Relaxed structures from a DFT study of Al(C2H5)3Br adsorbed on Al-terminated Al3Ti(110)

They can include metastable forms and reference structures, such as a clean host or a free molecule. Learned potentials proposed many of the starting structures, and made any amorphous part.

A slab (Al67BrC6H15Ti18), relaxed in rev-vdW-DF2 with the first 48 atoms held:
107
Lattice="10.842 0 0 -2.7105 12.9145 0 0 0 27.5" pbc="T T F"
Al 1.355 2.152 6
Al 4.066 2.152 6
Al 6.776 2.152 6
Al 9.487 2.152 6
Al -1.355 6.457 6
Al 1.355 6.457 6
Al 4.066 6.457 6
Al 6.776 6.457 6
Al -1.355 10.762 6
Al 1.355 10.762 6
Al 4.066 10.762 6
Al 6.776 10.762 6
Al 0 0 7.355
Ti 2.711 0 7.355
Al 5.421 0 7.355
Ti 8.132 0 7.355
Ti 0 4.305 7.355
Al 2.71 4.305 7.355
Ti 5.421 4.305 7.355
Al 8.132 4.305 7.355
Al 0 8.61 7.355
Ti 2.711 8.61 7.355
Al 5.421 8.61 7.355
Ti 8.131 8.61 7.355
Al 1.355 2.152 8.71
Al 4.066 2.152 8.71
Al 6.776 2.152 8.71
Al 9.487 2.152 8.71
Al -1.355 6.457 8.71
Al 1.355 6.457 8.71
Al 4.066 6.457 8.71
Al 6.776 6.457 8.71
Al -1.355 10.762 8.71
Al 1.355 10.762 8.71
Al 4.066 10.762 8.71
Al 6.776 10.762 8.71
Ti 0 0 10.066
Al 2.711 0 10.066
Ti 5.421 0 10.066
Al 8.132 0 10.066
Al 0 4.305 10.066
Ti 2.71 4.305 10.066
Al 5.421 4.305 10.066
Ti 8.132 4.305 10.066
Ti 0 8.61 10.066
Al 2.711 8.61 10.066
Ti 5.421 8.61 10.066
Al 8.131 8.61 10.066
Al 1.351 2.15 11.38
Al 4.062 2.154 11.403
Al 6.781 2.159 11.412
Al 9.49 2.154 11.367
Al -1.355 6.457 11.409
Al 1.353 6.458 11.411
Al 4.066 6.457 11.413
Al 6.773 6.456 11.412
Al -1.352 10.758 11.411
Al 1.355 10.764 11.412
Al 4.067 10.764 11.413
Al 6.774 10.759 11.411
Ti 2.705 0.004 12.762
Ti 8.138 0.01 12.764
Ti -0.002 4.302 12.765
Ti 5.415 4.297 12.761
Ti 2.709 8.613 12.788
Ti 8.131 8.602 12.79
Al 5.425 0.043 13.01
Al 2.71 4.295 12.978
Al 8.124 4.286 12.954
Al -0.001 8.611 12.971
Al 5.42 8.605 12.977
Al 8.132 12.888 12.953
Al 1.336 2.14 14.01
Al 9.509 2.14 13.997
Al 4.035 2.156 14.128
Al 4.068 6.445 14.069
Al 6.767 6.433 14.069
Al 9.486 6.449 14.065
Al 1.353 6.457 14.069
Al -1.352 10.768 14.07
Al 1.353 10.775 14.065
Al 4.07 10.774 14.069
Al 6.771 10.765 14.069
Al 6.785 2.185 14.179
H 4.291 1.206 16.104
H 4.084 3.049 16.16
H 1.732 1.755 16.381
Br 7.351 2.422 16.645
C 3.916 2.08 16.682
C 2.492 1.896 17.185
H 3.689 12.298 17.196
H 5.708 5.181 17.389
H 1.946 12.068 17.426
H 3.975 5.018 17.716
H 2.411 1.004 17.827
H 2.163 2.767 17.771
C 2.908 12.151 17.963
Al 5.294 2.17 18.173
C 4.964 5.105 18.2
H 3.094 11.168 18.429
H 4.971 6.069 18.735
C 5.606 0.388 18.981
C 5.254 3.908 19.121
H 6.558 0.402 19.541
H 6.213 4.065 19.646
H 4.827 0.201 19.744
H 4.492 3.861 19.921

A slab (Al67BrC6H15Ti18), relaxed in rev-vdW-DF2 with the first 48 atoms held:
107
Lattice="10.842 0 0 -2.7105 12.9145 0 0 0 27.5" pbc="T T F"
Al 1.355 2.152 6
Al 4.066 2.152 6
Al 6.776 2.152 6
Al 9.487 2.152 6
Al -1.355 6.457 6
Al 1.355 6.457 6
Al 4.066 6.457 6
Al 6.776 6.457 6
Al -1.355 10.762 6
Al 1.355 10.762 6
Al 4.066 10.762 6
Al 6.776 10.762 6
Al 0 0 7.355
Ti 2.711 0 7.355
Al 5.421 0 7.355
Ti 8.132 0 7.355
Ti 0 4.305 7.355
Al 2.71 4.305 7.355
Ti 5.421 4.305 7.355
Al 8.132 4.305 7.355
Al 0 8.61 7.355
Ti 2.711 8.61 7.355
Al 5.421 8.61 7.355
Ti 8.131 8.61 7.355
Al 1.355 2.152 8.71
Al 4.066 2.152 8.71
Al 6.776 2.152 8.71
Al 9.487 2.152 8.71
Al -1.355 6.457 8.71
Al 1.355 6.457 8.71
Al 4.066 6.457 8.71
Al 6.776 6.457 8.71
Al -1.355 10.762 8.71
Al 1.355 10.762 8.71
Al 4.066 10.762 8.71
Al 6.776 10.762 8.71
Ti 0 0 10.066
Al 2.711 0 10.066
Ti 5.421 0 10.066
Al 8.132 0 10.066
Al 0 4.305 10.066
Ti 2.71 4.305 10.066
Al 5.421 4.305 10.066
Ti 8.132 4.305 10.066
Ti 0 8.61 10.066
Al 2.711 8.61 10.066
Ti 5.421 8.61 10.066
Al 8.131 8.61 10.066
Al 1.352 2.15 11.381
Al 4.062 2.155 11.404
Al 6.781 2.158 11.412
Al 9.49 2.154 11.367
Al -1.355 6.457 11.409
Al 1.353 6.458 11.411
Al 4.066 6.457 11.412
Al 6.774 6.456 11.412
Al -1.352 10.759 11.412
Al 1.355 10.764 11.412
Al 4.066 10.764 11.413
Al 6.774 10.759 11.411
Ti 2.706 0.006 12.765
Ti 8.138 0.009 12.762
Ti -0.002 4.303 12.764
Ti 5.417 4.298 12.761
Ti 2.709 8.613 12.788
Ti 8.131 8.603 12.79
Al 5.425 0.045 13.012
Al 2.711 4.296 12.974
Al 8.124 4.287 12.958
Al -0.001 8.613 12.971
Al 5.42 8.606 12.977
Al 8.132 12.889 12.954
Al 1.336 2.141 14.01
Al 9.509 2.142 13.995
Al 4.036 2.163 14.13
Al 4.069 6.446 14.068
Al 6.768 6.435 14.068
Al 1.354 6.458 14.068
Al 9.486 6.45 14.065
Al -1.352 10.768 14.07
Al 1.353 10.776 14.067
Al 4.07 10.775 14.069
Al 6.771 10.766 14.069
Al 6.784 2.181 14.179
H 4.238 1.28 16.144
H 4.119 3.131 16.131
H 1.705 1.974 16.387
C 3.903 2.192 16.688
Br 7.351 2.312 16.651
C 2.471 2.095 17.189
H 5.963 5.213 17.318
H 3.427 12.282 17.297
H 4.212 5.182 17.581
H 1.682 12.182 17.59
H 2.185 2.999 17.749
H 2.34 1.228 17.856
C 5.186 5.216 18.101
C 2.664 12.219 18.093
Al 5.28 2.26 18.182
H 5.24 6.193 18.61
H 2.801 11.247 18.594
C 5.472 0.496 19.062
C 5.355 4.031 19.067
H 6.435 0.459 19.602
H 6.309 4.128 19.615
H 4.699 0.4 19.847
H 4.571 4.071 19.846

A slab (Al67BrC6H15Ti18), relaxed in rev-vdW-DF2 with the first 48 atoms held:
107
Lattice="10.842 0 0 -2.7105 12.9145 0 0 0 27.5" pbc="T T F"
Al 1.355 2.152 6
Al 4.066 2.152 6
Al 6.776 2.152 6
Al 9.487 2.152 6
Al -1.355 6.457 6
Al 1.355 6.457 6
Al 4.066 6.457 6
Al 6.776 6.457 6
Al -1.355 10.762 6
Al 1.355 10.762 6
Al 4.066 10.762 6
Al 6.776 10.762 6
Al 0 0 7.355
Ti 2.711 0 7.355
Al 5.421 0 7.355
Ti 8.132 0 7.355
Ti 0 4.305 7.355
Al 2.71 4.305 7.355
Ti 5.421 4.305 7.355
Al 8.132 4.305 7.355
Al 0 8.61 7.355
Ti 2.711 8.61 7.355
Al 5.421 8.61 7.355
Ti 8.131 8.61 7.355
Al 1.355 2.152 8.71
Al 4.066 2.152 8.71
Al 6.776 2.152 8.71
Al 9.487 2.152 8.71
Al -1.355 6.457 8.71
Al 1.355 6.457 8.71
Al 4.066 6.457 8.71
Al 6.776 6.457 8.71
Al -1.355 10.762 8.71
Al 1.355 10.762 8.71
Al 4.066 10.762 8.71
Al 6.776 10.762 8.71
Ti 0 0 10.066
Al 2.711 0 10.066
Ti 5.421 0 10.066
Al 8.132 0 10.066
Al 0 4.305 10.066
Ti 2.71 4.305 10.066
Al 5.421 4.305 10.066
Ti 8.132 4.305 10.066
Ti 0 8.61 10.066
Al 2.711 8.61 10.066
Ti 5.421 8.61 10.066
Al 8.131 8.61 10.066
Al 1.359 2.154 11.403
Al 4.069 2.15 11.381
Al 6.773 2.154 11.367
Al 9.483 2.158 11.412
Al -1.352 6.456 11.412
Al 1.355 6.456 11.414
Al 4.068 6.458 11.411
Al 6.776 6.457 11.41
Al -1.355 10.763 11.412
Al 1.352 10.758 11.411
Al 4.068 10.76 11.411
Al 6.776 10.765 11.412
Ti 2.716 0.004 12.761
Ti 8.125 0.009 12.764
Ti 0.006 4.297 12.764
Ti 5.424 4.302 12.765
Ti 2.711 8.606 12.788
Ti 8.133 8.61 12.79
Al -0.003 0.044 13.009
Al 2.711 4.297 12.977
Al 8.14 4.285 12.959
Al 0.001 8.606 12.976
Al 5.423 8.611 12.971
Al 2.71 12.888 12.953
Al 4.085 2.14 14.009
Al 6.755 2.141 13.995
Al 1.386 2.159 14.127
Al -1.347 6.437 14.068
Al 1.352 6.444 14.071
Al 4.069 6.455 14.067
Al 6.779 6.452 14.066
Al -1.352 10.774 14.066
Al 1.351 10.767 14.068
Al 4.072 10.767 14.07
Al 6.774 10.775 14.068
Al 9.479 2.18 14.183
H 1.171 1.21 16.101
H 1.317 3.057 16.171
H 3.712 1.859 16.382
C 1.516 2.092 16.687
Br 8.915 2.336 16.653
H 7.285 12.224 17.129
C 2.945 1.95 17.187
H -1.811 12.044 17.389
H -0.413 5.126 17.479
H 3.062 1.048 17.809
H 3.241 2.82 17.794
H 1.331 5.016 17.768
C 8.056 12.086 17.908
Al 0.137 2.111 18.179
C 0.35 5.056 18.273
H 7.892 11.089 18.35
H 0.321 6.005 18.834
C 10.723 0.302 18.948
C 0.122 3.826 19.168
H 9.764 0.269 19.495
H 0.657 0.128 19.718
H 10.008 3.931 19.712
H 0.898 3.789 19.956

A slab (Al67BrC6H15Ti18), relaxed in rev-vdW-DF2 with the first 48 atoms held:
107
Lattice="10.842 0 0 -2.7105 12.9145 0 0 0 27.5" pbc="T T F"
Al 1.355 2.152 6
Al 4.066 2.152 6
Al 6.776 2.152 6
Al 9.487 2.152 6
Al -1.355 6.457 6
Al 1.355 6.457 6
Al 4.066 6.457 6
Al 6.776 6.457 6
Al -1.355 10.762 6
Al 1.355 10.762 6
Al 4.066 10.762 6
Al 6.776 10.762 6
Al 0 0 7.355
Ti 2.711 0 7.355
Al 5.421 0 7.355
Ti 8.132 0 7.355
Ti 0 4.305 7.355
Al 2.71 4.305 7.355
Ti 5.421 4.305 7.355
Al 8.132 4.305 7.355
Al 0 8.61 7.355
Ti 2.711 8.61 7.355
Al 5.421 8.61 7.355
Ti 8.131 8.61 7.355
Al 1.355 2.152 8.71
Al 4.066 2.152 8.71
Al 6.776 2.152 8.71
Al 9.487 2.152 8.71
Al -1.355 6.457 8.71
Al 1.355 6.457 8.71
Al 4.066 6.457 8.71
Al 6.776 6.457 8.71
Al -1.355 10.762 8.71
Al 1.355 10.762 8.71
Al 4.066 10.762 8.71
Al 6.776 10.762 8.71
Ti 0 0 10.066
Al 2.711 0 10.066
Ti 5.421 0 10.066
Al 8.132 0 10.066
Al 0 4.305 10.066
Ti 2.71 4.305 10.066
Al 5.421 4.305 10.066
Ti 8.132 4.305 10.066
Ti 0 8.61 10.066
Al 2.711 8.61 10.066
Ti 5.421 8.61 10.066
Al 8.131 8.61 10.066
Al 1.359 2.154 11.403
Al 4.07 2.15 11.38
Al 6.773 2.154 11.367
Al 9.483 2.159 11.412
Al -1.352 6.456 11.411
Al 1.355 6.456 11.413
Al 4.068 6.458 11.411
Al 6.776 6.458 11.409
Al -1.355 10.763 11.413
Al 1.352 10.758 11.411
Al 4.068 10.76 11.411
Al 6.776 10.765 11.412
Ti 2.716 0.005 12.762
Ti 8.126 0.01 12.765
Ti 0.006 4.298 12.761
Ti 5.424 4.302 12.764
Ti 2.711 8.606 12.788
Ti 8.133 8.609 12.79
Al -0.003 0.044 13.011
Al 2.711 4.297 12.976
Al 8.14 4.286 12.956
Al 0.001 8.607 12.976
Al 5.423 8.611 12.972
Al 2.71 12.888 12.953
Al 4.086 2.14 14.009
Al 6.755 2.141 13.996
Al 1.387 2.159 14.127
Al -1.347 6.437 14.067
Al 1.352 6.443 14.07
Al 4.069 6.455 14.067
Al 6.779 6.452 14.066
Al -1.352 10.774 14.067
Al 1.351 10.767 14.068
Al 4.072 10.767 14.07
Al 6.774 10.775 14.069
Al 9.479 2.184 14.182
H 1.153 1.232 16.115
H 1.336 3.077 16.148
H 3.706 1.823 16.381
Br 8.915 2.389 16.649
C 1.517 2.118 16.682
C 2.944 1.958 17.184
H 7.255 12.297 17.215
H -0.377 5.202 17.376
H -1.844 12.106 17.476
H 1.367 5.08 17.663
H 3.04 1.072 17.832
H 3.261 2.837 17.764
C 8.026 12.174 17.996
Al 0.14 2.202 18.175
C 0.388 5.148 18.17
H 7.851 11.193 18.469
H 0.372 6.115 18.7
C 10.709 0.422 19.002
C 0.147 3.951 19.105
H 9.751 0.418 19.552
H -0.806 4.085 19.647
H 0.643 0.263 19.775
H 0.925 3.931 19.891

A slab (Al67BrC6H15Ti18), relaxed in rev-vdW-DF2 with the first 48 atoms held:
107
Lattice="10.842 0 0 -2.7105 12.9145 0 0 0 27.5" pbc="T T F"
Al 1.355 2.152 6
Al 4.066 2.152 6
Al 6.776 2.152 6
Al 9.487 2.152 6
Al -1.355 6.457 6
Al 1.355 6.457 6
Al 4.066 6.457 6
Al 6.776 6.457 6
Al -1.355 10.762 6
Al 1.355 10.762 6
Al 4.066 10.762 6
Al 6.776 10.762 6
Al 0 0 7.355
Ti 2.711 0 7.355
Al 5.421 0 7.355
Ti 8.132 0 7.355
Ti 0 4.305 7.355
Al 2.71 4.305 7.355
Ti 5.421 4.305 7.355
Al 8.132 4.305 7.355
Al 0 8.61 7.355
Ti 2.711 8.61 7.355
Al 5.421 8.61 7.355
Ti 8.131 8.61 7.355
Al 1.355 2.152 8.71
Al 4.066 2.152 8.71
Al 6.776 2.152 8.71
Al 9.487 2.152 8.71
Al -1.355 6.457 8.71
Al 1.355 6.457 8.71
Al 4.066 6.457 8.71
Al 6.776 6.457 8.71
Al -1.355 10.762 8.71
Al 1.355 10.762 8.71
Al 4.066 10.762 8.71
Al 6.776 10.762 8.71
Ti 0 0 10.066
Al 2.711 0 10.066
Ti 5.421 0 10.066
Al 8.132 0 10.066
Al 0 4.305 10.066
Ti 2.71 4.305 10.066
Al 5.421 4.305 10.066
Ti 8.132 4.305 10.066
Ti 0 8.61 10.066
Al 2.711 8.61 10.066
Ti 5.421 8.61 10.066
Al 8.131 8.61 10.066
Al 1.352 2.152 11.409
Al 4.061 2.154 11.383
Al 6.775 2.154 11.428
Al 9.49 2.154 11.383
Al 1.35 6.459 11.405
Al 4.061 6.457 11.392
Al 6.776 6.452 11.418
Al 9.485 6.458 11.395
Al -1.351 10.76 11.412
Al 1.358 10.765 11.411
Al 4.068 10.765 11.415
Al 6.778 10.763 11.414
Ti 5.402 4.3 12.748
Ti 2.712 0.004 12.779
Ti 8.14 0.015 12.773
Ti -0.004 4.309 12.772
Ti 2.71 8.615 12.781
Ti 8.133 8.597 12.791
Al 2.701 4.311 12.949
Al 5.432 0.033 12.994
Al 8.112 4.293 12.969
Al 0.003 8.619 12.964
Al 5.423 8.611 12.997
Al -2.704 12.906 12.962
Al 9.505 2.143 14.024
Al 4.045 2.174 14.025
Al 4.059 6.449 14.03
Al -1.344 6.467 14.038
Al 1.353 2.16 14.064
Al 6.768 6.444 14.133
Al 1.357 6.458 14.062
Al -1.356 10.762 14.07
Al 1.358 10.768 14.065
Al 4.073 10.782 14.071
Al 6.775 10.77 14.07
Al 6.767 2.171 14.225
H 6.974 5.115 15.798
H 3.947 3.911 16.102
Br 6.923 2.096 16.736
H 6.253 6.543 16.664
H 8.84 6.735 16.725
C 6.904 5.652 16.774
C 3.955 4.039 17.204
H 1.999 5.078 17.223
H 3.397 6.169 17.168
C 8.284 5.991 17.332
H 8.915 5.091 17.401
H 3.552 3.096 17.617
C 3.035 5.21 17.584
Al 5.849 4.238 17.782
H 8.205 6.413 18.346
H 2.979 5.344 18.677
C 6.332 4.002 19.687
H 7.426 3.885 19.785
H 5.859 1.871 19.914
H 6.098 4.95 20.209
H 4.517 2.945 20.329
C 5.612 2.836 20.384
H 5.876 2.753 21.451
